Relaxed structures from a DFT study of a vacancy of Mo in free-standing monolayer MoS2 (2H) under 2% biaxial tension

They can include metastable forms and reference structures, such as a clean host or a free molecule. Learned potentials proposed many of the starting structures, and made any amorphous part.

A slab (Mo35S72), relaxed in r2SCAN+rVV10:
107
Lattice="19.4144 0 0 -9.7072 16.8134 0 0 0 19" pbc="T T F"
S -0.048 2.019 7.947
S 16.213 1.831 7.983
S 3.189 1.857 7.981
S 6.466 1.866 7.97
S 9.705 1.872 7.964
S 12.95 1.874 7.958
S 1.617 4.715 7.965
S 4.856 4.661 7.958
S 8.09 4.668 7.963
S 11.326 4.671 7.963
S 14.565 4.665 7.969
S -1.636 4.75 7.966
S -3.239 7.485 7.964
S -0.001 7.503 7.955
S 3.24 7.491 7.955
S 6.476 7.472 7.965
S 9.705 7.472 7.963
S 12.94 7.468 7.964
S -4.841 10.262 7.955
S -1.613 10.276 7.959
S 1.614 10.279 7.96
S 4.845 10.266 7.965
S 8.091 10.28 7.971
S 11.316 10.277 7.958
S 6.413 13.022 7.968
S -6.435 13.057 7.966
S -3.21 13.064 7.956
S -0.002 13.072 7.96
S 3.211 13.061 7.956
S 9.72 13.124 7.985
S 7.99 15.765 7.956
S -7.941 15.851 7.954
S -4.777 15.855 7.967
S -1.606 15.876 7.965
S 1.6 15.874 7.955
S 4.817 15.856 7.967
Mo 6.501 0 9.512
Mo 9.707 -0.001 9.5
Mo 12.913 0 9.488
Mo 4.838 2.792 9.5
Mo 8.087 2.803 9.502
Mo 11.328 2.803 9.497
Mo 14.578 2.792 9.5
Mo -1.573 2.868 9.459
Mo 1.575 2.868 9.537
Mo -3.251 5.631 9.511
Mo 3.251 5.631 9.488
Mo 6.472 5.601 9.498
Mo 9.707 5.604 9.5
Mo 12.943 5.601 9.501
Mo 0 5.657 9.499
Mo -4.853 8.407 9.499
Mo -1.618 8.419 9.501
Mo 1.617 8.419 9.498
Mo 4.853 8.406 9.5
Mo 8.092 8.408 9.503
Mo 11.322 8.407 9.497
Mo -6.457 11.182 9.488
Mo -3.225 11.203 9.497
Mo 0 11.209 9.5
Mo 3.225 11.203 9.502
Mo 6.456 11.182 9.513
Mo 9.707 11.227 9.501
Mo -8.012 14.015 9.542
Mo -4.81 13.985 9.5
Mo -1.608 14.004 9.502
Mo 1.607 14.004 9.498
Mo 4.808 13.984 9.501
Mo 8.011 14.014 9.464
Mo -6.436 16.743 9.459
Mo 6.437 16.741 9.541
S 3.201 1.833 11.016
S 6.465 1.874 11.042
S 9.709 1.872 11.035
S 12.95 1.866 11.03
S 16.227 1.856 11.017
S 0.048 2.012 11.045
S -1.617 4.714 11.033
S 1.635 4.748 11.032
S 4.849 4.665 11.03
S 8.089 4.671 11.036
S 11.324 4.668 11.036
S 14.559 4.661 11.041
S -3.241 7.491 11.044
S 0.001 7.502 11.044
S 3.239 7.484 11.035
S 6.474 7.468 11.035
S 9.709 7.471 11.036
S 12.939 7.471 11.035
S -4.845 10.266 11.035
S -1.615 10.279 11.04
S 1.612 10.276 11.04
S 4.839 10.261 11.045
S 8.098 10.276 11.043
S 11.324 10.28 11.03
S -6.412 13.022 11.034
S -3.211 13.061 11.044
S 0.001 13.072 11.04
S 3.209 13.063 11.045
S 6.432 13.055 11.036
S 9.693 13.122 11.02
S -7.991 15.765 11.047
S -4.818 15.857 11.034
S -1.6 15.874 11.044
S 1.606 15.876 11.035
S 4.776 15.854 11.034
S 7.936 15.845 11.053

A slab (Mo35S72, net moment 4 μB), relaxed in r2SCAN+rVV10:
107
Lattice="19.4144 0 0 -9.7072 16.8134 0 0 0 19" pbc="T T F"
S -6.425 13.032 7.932
S -4.791 15.861 7.932
S 3.222 1.892 7.973
S 6.481 1.871 7.967
S 9.711 1.871 7.961
S 12.94 1.869 7.961
S 16.19 1.863 7.971
S -0.005 1.978 8.006
S -1.628 4.73 7.953
S 1.621 4.74 7.953
S 4.86 4.679 7.961
S 8.092 4.671 7.962
S 11.325 4.67 7.961
S 14.559 4.672 7.961
S -3.239 7.486 7.957
S -0.004 7.503 7.955
S 3.236 7.491 7.957
S 6.472 7.471 7.96
S 9.708 7.468 7.961
S 12.942 7.467 7.961
S -4.84 10.257 7.957
S -1.617 10.28 7.957
S 1.609 10.28 7.956
S 4.838 10.264 7.956
S 8.084 10.263 7.96
S 11.327 10.264 7.966
S 6.413 13.039 7.951
S -3.223 13.07 7.968
S -0.004 13.074 7.956
S 3.208 13.065 7.955
S 9.68 13.075 7.972
S 7.997 15.832 8.012
S -1.596 15.876 7.957
S 1.604 15.875 7.956
S 4.797 15.858 7.951
S -8.311 16.007 8.468
Mo 3.42 0.011 9.502
Mo 9.711 0 9.498
Mo 4.859 2.816 9.5
Mo 8.096 2.804 9.498
Mo 11.326 2.803 9.497
Mo 14.561 2.802 9.496
Mo -1.631 2.888 9.496
Mo 1.606 2.909 9.501
Mo -3.247 5.632 9.497
Mo 3.247 5.636 9.497
Mo 6.475 5.608 9.498
Mo 9.709 5.603 9.498
Mo 12.942 5.603 9.497
Mo -0.002 5.652 9.497
Mo -4.852 8.403 9.498
Mo -1.621 8.421 9.497
Mo 1.615 8.423 9.497
Mo 4.851 8.408 9.497
Mo 8.087 8.401 9.497
Mo 11.327 8.399 9.498
Mo -6.446 11.183 9.499
Mo -3.23 11.199 9.498
Mo -0.004 11.212 9.497
Mo 3.221 11.203 9.496
Mo 6.45 11.183 9.496
Mo 9.698 11.195 9.498
Mo 11.407 13.845 9.501
Mo -4.843 14.005 9.5
Mo -1.607 14.011 9.498
Mo 1.604 14.007 9.497
Mo 4.813 13.99 9.496
Mo 7.992 13.964 9.499
Mo -3.201 16.804 9.499
Mo 3.207 16.809 9.497
Mo 6.388 16.784 9.494
S -8.31 16.006 10.534
S 3.223 1.894 11.028
S 6.482 1.872 11.032
S 9.712 1.871 11.035
S 12.941 1.869 11.032
S 16.191 1.861 11.02
S -0.003 1.98 10.992
S -1.627 4.728 11.041
S 1.621 4.744 11.043
S 4.86 4.681 11.035
S 8.093 4.672 11.034
S 11.326 4.67 11.034
S 14.559 4.671 11.033
S -3.238 7.486 11.038
S -0.003 7.503 11.039
S 3.237 7.492 11.037
S 6.471 7.472 11.035
S 9.707 7.468 11.034
S 12.942 7.467 11.035
S -4.84 10.256 11.04
S -1.617 10.279 11.038
S 1.61 10.28 11.037
S 4.838 10.264 11.036
S 8.083 10.263 11.034
S 11.327 10.263 11.031
S 6.41 13.038 11.042
S -3.222 13.069 11.03
S -0.003 13.074 11.038
S 3.208 13.065 11.038
S 9.679 13.073 11.027
S 7.996 15.828 10.982
S -1.595 15.876 11.04
S 1.606 15.875 11.038
S 4.799 15.858 11.041
S -6.424 13.03 11.067
S -4.789 15.861 11.068

A slab (Mo35S72, charge +1, net moment 1 μB), relaxed in r2SCAN+rVV10:
107
Lattice="19.4144 0 0 -9.7072 16.8134 0 0 0 19" pbc="T T F"
S -6.451 13.038 7.94
S -4.811 15.878 7.941
S 16.219 1.843 7.985
S 3.247 1.901 7.963
S 6.493 1.876 7.967
S 9.72 1.87 7.961
S 12.955 1.869 7.964
S 0.011 2.034 7.977
S -1.622 4.74 7.96
S 4.869 4.687 7.962
S 8.102 4.669 7.962
S 11.334 4.663 7.963
S 14.567 4.661 7.961
S 1.636 4.752 7.959
S -3.238 7.487 7.96
S -0.002 7.51 7.955
S 3.238 7.496 7.958
S 6.474 7.465 7.962
S 9.713 7.457 7.962
S 12.948 7.457 7.961
S 8.08 10.243 7.963
S 11.33 10.247 7.967
S -4.845 10.259 7.958
S -1.623 10.286 7.959
S 1.606 10.283 7.96
S 4.834 10.257 7.957
S 6.412 13.018 7.951
S 9.683 13.036 7.961
S -3.241 13.08 7.971
S -0.01 13.079 7.959
S 3.207 13.062 7.958
S 4.794 15.846 7.954
S 7.995 15.805 8.044
S -1.6 15.88 7.958
S 1.606 15.876 7.96
S -8.344 16.021 8.469
Mo 3.394 0.047 9.501
Mo 6.502 -0.001 9.5
Mo 9.712 0.002 9.5
Mo 4.869 2.822 9.501
Mo 8.107 2.804 9.501
Mo 11.336 2.798 9.5
Mo 14.58 2.795 9.501
Mo -1.572 2.894 9.503
Mo 1.627 2.904 9.499
Mo -3.248 5.628 9.5
Mo 3.258 5.645 9.501
Mo 6.483 5.605 9.501
Mo 9.717 5.596 9.5
Mo 12.952 5.593 9.5
Mo 0.004 5.663 9.5
Mo -4.853 8.403 9.5
Mo -1.621 8.425 9.5
Mo 1.615 8.425 9.5
Mo 4.852 8.405 9.5
Mo 8.09 8.388 9.5
Mo 11.331 8.385 9.5
Mo -6.455 11.182 9.5
Mo -3.24 11.205 9.5
Mo -0.009 11.217 9.5
Mo 3.221 11.201 9.5
Mo 6.446 11.166 9.5
Mo 9.697 11.175 9.5
Mo 11.361 13.842 9.5
Mo 8.007 13.915 9.502
Mo -4.87 14.019 9.5
Mo -1.616 14.017 9.5
Mo 1.603 14.007 9.5
Mo 4.816 13.981 9.501
Mo 6.385 16.749 9.501
Mo 3.215 16.811 9.5
S -8.347 16.024 10.526
S 16.217 1.843 11.02
S 3.246 1.902 11.036
S 6.492 1.875 11.034
S 9.72 1.87 11.04
S 12.955 1.869 11.037
S 0.007 2.036 11.027
S -1.622 4.743 11.041
S 4.869 4.687 11.04
S 8.102 4.669 11.039
S 11.334 4.663 11.038
S 14.567 4.661 11.04
S 1.635 4.751 11.041
S -3.238 7.487 11.04
S -0.002 7.511 11.045
S 3.238 7.496 11.043
S 6.474 7.466 11.039
S 9.713 7.458 11.038
S 12.948 7.458 11.038
S 8.08 10.243 11.038
S 11.331 10.247 11.033
S -4.845 10.259 11.042
S -1.623 10.286 11.041
S 1.606 10.283 11.04
S 4.834 10.257 11.043
S 9.684 13.035 11.041
S -3.241 13.08 11.028
S -0.01 13.079 11.041
S 3.207 13.062 11.042
S 4.794 15.846 11.048
S 7.992 15.801 10.961
S -1.6 15.88 11.042
S 1.606 15.876 11.04
S -6.45 13.039 11.06
S 6.411 13.016 11.05
S -4.81 15.878 11.058

A slab (Mo35S72, charge +1, net moment 3 μB), relaxed in r2SCAN+rVV10:
107
Lattice="19.4144 0 0 -9.7072 16.8134 0 0 0 19" pbc="T T F"
S -6.449 13.039 7.942
S 6.413 13.018 7.95
S 4.794 15.846 7.949
S -4.812 15.879 7.943
S 16.223 1.841 7.984
S 3.242 1.905 7.962
S 6.492 1.875 7.964
S 9.72 1.87 7.959
S 12.957 1.87 7.961
S 0.004 2.034 7.979
S -1.621 4.744 7.957
S 4.87 4.684 7.959
S 8.102 4.668 7.96
S 11.335 4.663 7.961
S 14.569 4.66 7.96
S 1.635 4.75 7.958
S -3.238 7.487 7.959
S -0.001 7.511 7.954
S 3.239 7.495 7.955
S 6.476 7.465 7.959
S 9.714 7.457 7.96
S 12.949 7.458 7.96
S 8.084 10.244 7.96
S 11.331 10.247 7.964
S -4.846 10.26 7.957
S -1.622 10.286 7.958
S 1.608 10.283 7.957
S 4.836 10.257 7.955
S 9.68 13.038 7.96
S -3.237 13.079 7.969
S -0.009 13.079 7.957
S 3.208 13.062 7.956
S 7.986 15.804 8.035
S -1.601 15.881 7.956
S 1.607 15.877 7.957
S -8.336 16.014 8.47
Mo 3.39 0.049 9.5
Mo 6.502 0 9.499
Mo 9.712 0.002 9.498
Mo 4.87 2.821 9.498
Mo 8.107 2.804 9.498
Mo 11.337 2.798 9.498
Mo 14.582 2.795 9.499
Mo -1.57 2.901 9.5
Mo 1.632 2.907 9.501
Mo -3.246 5.628 9.499
Mo 3.259 5.644 9.498
Mo 6.484 5.605 9.498
Mo 9.718 5.595 9.498
Mo 12.953 5.593 9.499
Mo 0.004 5.663 9.499
Mo -4.852 8.403 9.499
Mo -1.62 8.426 9.499
Mo 1.617 8.425 9.498
Mo 4.853 8.405 9.497
Mo 8.091 8.387 9.498
Mo 11.332 8.385 9.498
Mo -6.456 11.18 9.499
Mo -3.238 11.206 9.499
Mo -0.008 11.217 9.498
Mo 3.223 11.201 9.497
Mo 6.45 11.167 9.498
Mo 9.7 11.175 9.499
Mo 11.361 13.844 9.501
Mo 8.005 13.912 9.501
Mo -4.864 14.017 9.499
Mo -1.615 14.017 9.498
Mo 1.603 14.008 9.497
Mo 4.816 13.982 9.498
Mo 6.383 16.743 9.5
Mo 3.215 16.811 9.497
S -8.331 16.012 10.539
S 16.223 1.842 11.015
S 3.244 1.906 11.038
S 6.492 1.876 11.033
S 9.72 1.87 11.037
S 12.957 1.869 11.035
S 0.008 2.04 11.027
S -1.62 4.745 11.041
S 4.87 4.685 11.037
S 8.102 4.668 11.036
S 11.335 4.663 11.036
S 14.568 4.66 11.038
S 1.636 4.752 11.041
S -3.237 7.488 11.039
S -0.001 7.511 11.043
S 3.24 7.496 11.04
S 6.475 7.465 11.036
S 9.713 7.457 11.036
S 12.949 7.457 11.037
S 8.083 10.244 11.036
S 11.331 10.246 11.033
S -4.845 10.259 11.041
S -1.622 10.286 11.039
S 1.608 10.283 11.038
S 4.836 10.257 11.04
S 6.411 13.016 11.048
S 9.68 13.036 11.041
S -3.236 13.079 11.028
S -0.009 13.079 11.039
S 3.207 13.061 11.04
S 4.79 15.845 11.047
S 7.979 15.801 10.972
S -1.6 15.881 11.04
S 1.607 15.877 11.037
S -6.447 13.037 11.058
S -4.811 15.879 11.056

A slab (Mo35S72, charge +1, net moment 1 μB), relaxed in r2SCAN+rVV10:
107
Lattice="19.4144 0 0 -9.7072 16.8134 0 0 0 19" pbc="T T F"
S -6.449 13.038 7.94
S -4.809 15.877 7.942
S 16.218 1.842 7.983
S 3.251 1.902 7.964
S 6.496 1.875 7.967
S 9.722 1.869 7.962
S 12.956 1.867 7.963
S 0.007 2.017 7.996
S -1.62 4.739 7.958
S 1.636 4.748 7.957
S 4.872 4.687 7.962
S 8.104 4.669 7.963
S 11.335 4.663 7.963
S 14.567 4.659 7.962
S -3.238 7.485 7.961
S -0.001 7.507 7.957
S 3.24 7.494 7.959
S 6.477 7.467 7.962
S 9.714 7.459 7.962
S 12.949 7.458 7.962
S 8.082 10.247 7.962
S 11.331 10.249 7.967
S -4.845 10.258 7.959
S -1.623 10.283 7.961
S 1.606 10.28 7.961
S 4.835 10.257 7.958
S 6.412 13.018 7.954
S 9.683 13.041 7.961
S -3.24 13.078 7.973
S -0.01 13.076 7.96
S 3.205 13.059 7.958
S 4.794 15.844 7.955
S 7.977 15.797 8.013
S -1.599 15.879 7.959
S 1.607 15.874 7.961
S -8.341 16.025 8.47
Mo 3.398 0.046 9.501
Mo 6.504 -0.002 9.501
Mo 9.713 0.001 9.501
Mo 4.873 2.822 9.501
Mo 8.11 2.804 9.501
Mo 11.338 2.798 9.501
Mo 14.579 2.793 9.5
Mo -1.583 2.899 9.501
Mo 1.637 2.907 9.501
Mo -3.246 5.625 9.501
Mo 3.259 5.642 9.501
Mo 6.486 5.607 9.501
Mo 9.719 5.597 9.501
Mo 12.953 5.594 9.501
Mo 0.005 5.657 9.501
Mo -1.621 8.422 9.501
Mo 1.616 8.422 9.501
Mo 4.853 8.405 9.501
Mo 8.093 8.39 9.501
Mo 11.332 8.386 9.501
Mo 14.562 8.402 9.501
Mo -6.454 11.182 9.501
Mo -3.239 11.203 9.501
Mo -0.009 11.214 9.501
Mo 3.221 11.2 9.501
Mo 6.448 11.167 9.5
Mo 9.698 11.179 9.5
Mo 11.363 13.845 9.498
Mo 8.008 13.929 9.499
Mo -4.869 14.018 9.501
Mo -1.615 14.015 9.501
Mo 1.603 14.005 9.501
Mo 4.813 13.979 9.5
Mo 6.396 16.74 9.5
Mo 3.215 16.81 9.501
S -8.341 16.024 10.529
S 16.218 1.841 11.017
S 3.251 1.902 11.038
S 6.496 1.875 11.035
S 9.722 1.869 11.04
S 12.956 1.867 11.038
S 0.007 2.017 11.007
S -1.621 4.739 11.044
S 1.636 4.748 11.045
S 4.872 4.687 11.039
S 8.104 4.669 11.039
S 11.335 4.663 11.038
S 14.567 4.659 11.04
S -3.238 7.484 11.041
S -0.001 7.507 11.045
S 3.24 7.494 11.043
S 6.477 7.467 11.039
S 9.714 7.459 11.039
S 12.948 7.458 11.04
S 8.082 10.247 11.038
S 11.331 10.249 11.034
S -4.845 10.258 11.043
S -1.623 10.283 11.042
S 1.607 10.28 11.041
S 4.835 10.257 11.043
S 6.412 13.019 11.046
S 9.684 13.042 11.037
S -3.24 13.078 11.03
S -0.01 13.076 11.042
S 3.206 13.059 11.044
S 4.795 15.844 11.045
S 7.979 15.797 10.984
S -1.599 15.879 11.043
S 1.608 15.874 11.041
S -6.45 13.039 11.06
S -4.809 15.877 11.06

A slab (Mo35S72, charge +1, net moment 1 μB), relaxed in r2SCAN+rVV10:
107
Lattice="19.4144 0 0 -9.7072 16.8134 0 0 0 19" pbc="T T F"
S -1.649 4.745 7.93
S 1.644 4.745 7.936
S -6.423 13.013 7.933
S -4.776 15.864 7.938
S 3.3 1.904 7.952
S 6.515 1.879 7.965
S 9.72 1.871 7.961
S 12.925 1.868 7.96
S 16.14 1.852 7.965
S 4.885 4.702 7.964
S 8.106 4.68 7.963
S 11.326 4.675 7.963
S 14.547 4.682 7.967
S -3.247 7.497 7.955
S -0.003 7.486 7.97
S 3.246 7.5 7.957
S 6.481 7.482 7.962
S 9.712 7.471 7.963
S 12.94 7.471 7.962
S -4.839 10.254 7.956
S -1.619 10.274 7.959
S 1.607 10.274 7.96
S 4.836 10.265 7.959
S 8.082 10.26 7.961
S 11.328 10.258 7.969
S 6.411 13.028 7.964
S -3.225 13.068 7.971
S -0.007 13.068 7.96
S 3.203 13.058 7.957
S 9.676 13.052 7.968
S 7.94 15.794 7.968
S -1.589 15.874 7.958
S 1.6 15.868 7.958
S 4.78 15.85 7.963
S -0.016 1.699 8.46
S -8.237 15.947 8.46
Mo 3.452 0.037 9.499
Mo 6.522 -0.001 9.5
Mo 9.713 -0.001 9.501
Mo 4.897 2.827 9.5
Mo 8.116 2.81 9.501
Mo 11.324 2.807 9.501
Mo 14.534 2.801 9.5
Mo 1.757 2.97 9.498
Mo 17.644 2.969 9.498
Mo -3.253 5.649 9.5
Mo -0.002 5.612 9.499
Mo 3.26 5.648 9.5
Mo 6.492 5.623 9.501
Mo 9.715 5.609 9.502
Mo 12.937 5.611 9.501
Mo -4.855 8.406 9.501
Mo -1.628 8.416 9.501
Mo 1.621 8.417 9.501
Mo 4.855 8.412 9.501
Mo 8.093 8.404 9.502
Mo 11.328 8.398 9.502
Mo -6.442 11.171 9.502
Mo -3.232 11.195 9.502
Mo -0.008 11.204 9.501
Mo 3.218 11.199 9.501
Mo 6.447 11.174 9.502
Mo 9.693 11.187 9.503
Mo 11.395 13.796 9.501
Mo -4.847 14.005 9.501
Mo -1.607 14.008 9.501
Mo 1.6 14 9.501
Mo 4.801 13.981 9.501
Mo 8 13.974 9.502
Mo 3.192 16.809 9.501
Mo 6.393 16.755 9.5
S -0.016 1.699 10.534
S -8.239 15.948 10.537
S 3.298 1.904 11.045
S 6.514 1.879 11.036
S 9.72 1.871 11.041
S 12.926 1.869 11.041
S 16.141 1.853 11.034
S 4.884 4.702 11.036
S 8.105 4.679 11.039
S 11.326 4.674 11.04
S 14.548 4.681 11.034
S -3.246 7.496 11.046
S -0.002 7.485 11.03
S 3.245 7.499 11.044
S 6.48 7.482 11.041
S 9.711 7.471 11.041
S 12.941 7.47 11.042
S -4.838 10.254 11.047
S -1.619 10.273 11.043
S 1.607 10.273 11.042
S 4.836 10.265 11.044
S 8.081 10.26 11.043
S 11.328 10.258 11.036
S 6.411 13.028 11.039
S -3.225 13.068 11.032
S -0.007 13.068 11.042
S 3.203 13.058 11.046
S 9.676 13.053 11.036
S 7.941 15.794 11.033
S -1.59 15.874 11.044
S 1.6 15.869 11.044
S 4.781 15.851 11.039
S -1.648 4.743 11.067
S 1.643 4.743 11.061
S -6.422 13.014 11.07
S -4.777 15.865 11.063

A slab (Mo35S72, charge +1, net moment 5 μB), relaxed in r2SCAN+rVV10:
107
Lattice="19.4144 0 0 -9.7072 16.8134 0 0 0 19" pbc="T T F"
S -1.631 4.736 7.948
S 1.634 4.753 7.946
S -6.435 13.026 7.934
S 6.407 13.02 7.946
S -4.792 15.871 7.934
S 4.789 15.856 7.947
S 3.255 1.911 7.965
S 6.495 1.875 7.965
S 9.713 1.87 7.961
S 12.932 1.87 7.964
S 16.171 1.872 7.972
S 4.872 4.69 7.962
S 8.098 4.672 7.962
S 11.326 4.669 7.962
S 14.553 4.677 7.964
S -3.241 7.488 7.958
S -0.004 7.5 7.961
S 3.24 7.495 7.958
S 6.474 7.47 7.96
S 9.709 7.462 7.962
S 12.943 7.465 7.961
S 8.08 10.247 7.962
S 11.33 10.249 7.965
S -4.843 10.256 7.958
S -1.62 10.28 7.96
S 1.608 10.279 7.959
S 4.835 10.258 7.958
S 9.679 13.037 7.965
S -3.231 13.073 7.971
S -0.007 13.075 7.959
S 3.209 13.064 7.961
S -1.597 15.877 7.958
S 1.6 15.874 7.958
S 0.009 1.944 8.11
S 8.026 15.831 8.108
S -8.295 15.997 8.471
Mo 3.428 0.035 9.5
Mo 9.709 0.001 9.5
Mo 4.879 2.826 9.5
Mo 8.103 2.806 9.5
Mo 11.323 2.803 9.501
Mo 14.549 2.808 9.501
Mo -1.667 2.92 9.502
Mo 1.666 2.945 9.501
Mo -3.249 5.635 9.501
Mo 0 5.643 9.501
Mo 3.255 5.643 9.5
Mo 6.483 5.612 9.5
Mo 9.712 5.601 9.5
Mo 12.94 5.604 9.501
Mo -1.625 8.421 9.501
Mo 1.617 8.422 9.5
Mo 4.853 8.406 9.5
Mo 8.087 8.392 9.5
Mo 11.328 8.391 9.5
Mo 14.56 8.403 9.501
Mo -6.451 11.176 9.5
Mo -3.235 11.201 9.5
Mo -0.007 11.212 9.5
Mo 3.221 11.2 9.5
Mo 6.447 11.171 9.5
Mo 9.698 11.174 9.5
Mo 11.39 13.825 9.5
Mo 7.989 13.896 9.5
Mo -4.856 14.012 9.5
Mo -1.611 14.013 9.5
Mo 1.601 14.008 9.501
Mo 4.819 13.99 9.501
Mo -3.198 16.81 9.5
Mo 3.201 16.808 9.501
Mo 6.344 16.795 9.501
S -8.295 15.997 10.529
S 0.01 1.946 10.894
S 8.027 15.831 10.893
S 3.256 1.91 11.036
S 6.495 1.875 11.035
S 9.712 1.87 11.04
S 12.932 1.87 11.038
S 16.17 1.871 11.031
S 4.872 4.69 11.038
S 8.098 4.672 11.038
S 11.325 4.669 11.039
S 14.553 4.677 11.038
S -3.241 7.489 11.043
S -0.003 7.501 11.04
S 3.24 7.495 11.043
S 6.474 7.47 11.04
S 9.709 7.462 11.038
S 12.943 7.465 11.04
S 8.08 10.247 11.039
S 11.329 10.249 11.036
S -4.843 10.256 11.043
S -1.62 10.28 11.041
S 1.608 10.279 11.041
S 4.835 10.258 11.043
S 9.679 13.037 11.036
S -3.231 13.073 11.03
S -0.007 13.075 11.041
S 3.209 13.064 11.04
S -1.598 15.877 11.043
S 1.6 15.874 11.043
S -1.631 4.737 11.055
S 1.634 4.753 11.055
S -6.435 13.026 11.066
S 6.407 13.02 11.055
S -4.793 15.871 11.066
S 4.789 15.855 11.055

A slab (Mo35S72, charge +1, net moment 1 μB), relaxed in HSE06:
107
Lattice="19.28 0 0 -9.64 16.697 0 0 0 19" pbc="T T F"
S 0.016 2.09 7.948
S -6.401 12.943 7.949
S -4.768 15.766 7.943
S 16.121 1.825 7.998
S 3.209 1.9 7.978
S 6.444 1.861 7.974
S 9.651 1.856 7.97
S 12.868 1.857 7.974
S 8.045 4.633 7.971
S 11.257 4.628 7.972
S 14.47 4.626 7.97
S -1.61 4.726 7.971
S 1.627 4.741 7.968
S 4.835 4.651 7.97
S -3.216 7.441 7.969
S 6.429 7.41 7.97
S 9.646 7.4 7.971
S 12.861 7.402 7.971
S -0.001 7.472 7.962
S 3.218 7.45 7.965
S -4.811 10.188 7.966
S -1.611 10.22 7.967
S 1.596 10.217 7.967
S 4.801 10.183 7.965
S 8.026 10.164 7.971
S 11.254 10.167 7.973
S 6.362 12.917 7.954
S 9.613 12.932 7.968
S -3.215 12.989 7.978
S -0.01 12.991 7.967
S 3.183 12.971 7.968
S 4.744 15.729 7.951
S -1.589 15.771 7.966
S 1.59 15.767 7.968
S 7.941 15.701 8.101
S -8.275 15.906 8.471
Mo 3.378 0.031 9.5
Mo 9.643 0.002 9.501
Mo 4.836 2.802 9.5
Mo 8.049 2.783 9.501
Mo 11.258 2.777 9.501
Mo 14.483 2.776 9.501
Mo -1.538 2.894 9.501
Mo 1.613 2.914 9.501
Mo -3.225 5.597 9.501
Mo 0.005 5.644 9.501
Mo 3.238 5.615 9.501
Mo 6.438 5.564 9.501
Mo 9.65 5.553 9.501
Mo 12.865 5.551 9.501
Mo -4.82 8.346 9.501
Mo 4.82 8.348 9.501
Mo 8.034 8.323 9.501
Mo 11.254 8.322 9.501
Mo -1.609 8.376 9.501
Mo 1.606 8.375 9.501
Mo -3.216 11.13 9.501
Mo -0.008 11.143 9.501
Mo 3.2 11.123 9.501
Mo 6.401 11.085 9.501
Mo 9.635 11.085 9.501
Mo 12.868 11.1 9.501
Mo 11.29 13.748 9.5
Mo 7.941 13.78 9.501
Mo -4.83 13.919 9.5
Mo -1.604 13.921 9.5
Mo 1.589 13.912 9.501
Mo 4.782 13.884 9.501
Mo 6.302 16.62 9.501
Mo -3.182 16.694 9.5
Mo 3.189 16.691 9.5
S -8.278 15.908 10.523
S 7.94 15.701 10.902
S 16.121 1.825 11.004
S 3.209 1.9 11.023
S 6.444 1.861 11.026
S 9.651 1.856 11.032
S 12.868 1.856 11.028
S 8.045 4.633 11.031
S 11.257 4.628 11.03
S 14.47 4.626 11.033
S -1.609 4.726 11.032
S 1.628 4.742 11.033
S 4.835 4.651 11.031
S -3.216 7.441 11.033
S 6.429 7.41 11.032
S 9.646 7.4 11.031
S 12.86 7.402 11.031
S -0.001 7.473 11.039
S 3.218 7.45 11.036
S -4.811 10.189 11.035
S -1.611 10.22 11.034
S 1.596 10.217 11.034
S 4.801 10.183 11.037
S 8.026 10.164 11.03
S 11.254 10.168 11.028
S 6.361 12.917 11.048
S 9.614 12.932 11.033
S -3.215 12.99 11.022
S -0.01 12.991 11.034
S 3.183 12.971 11.033
S -1.589 15.771 11.035
S 1.59 15.767 11.033
S 0.016 2.091 11.055
S -6.402 12.944 11.051
S 4.743 15.729 11.051
S -4.769 15.766 11.057
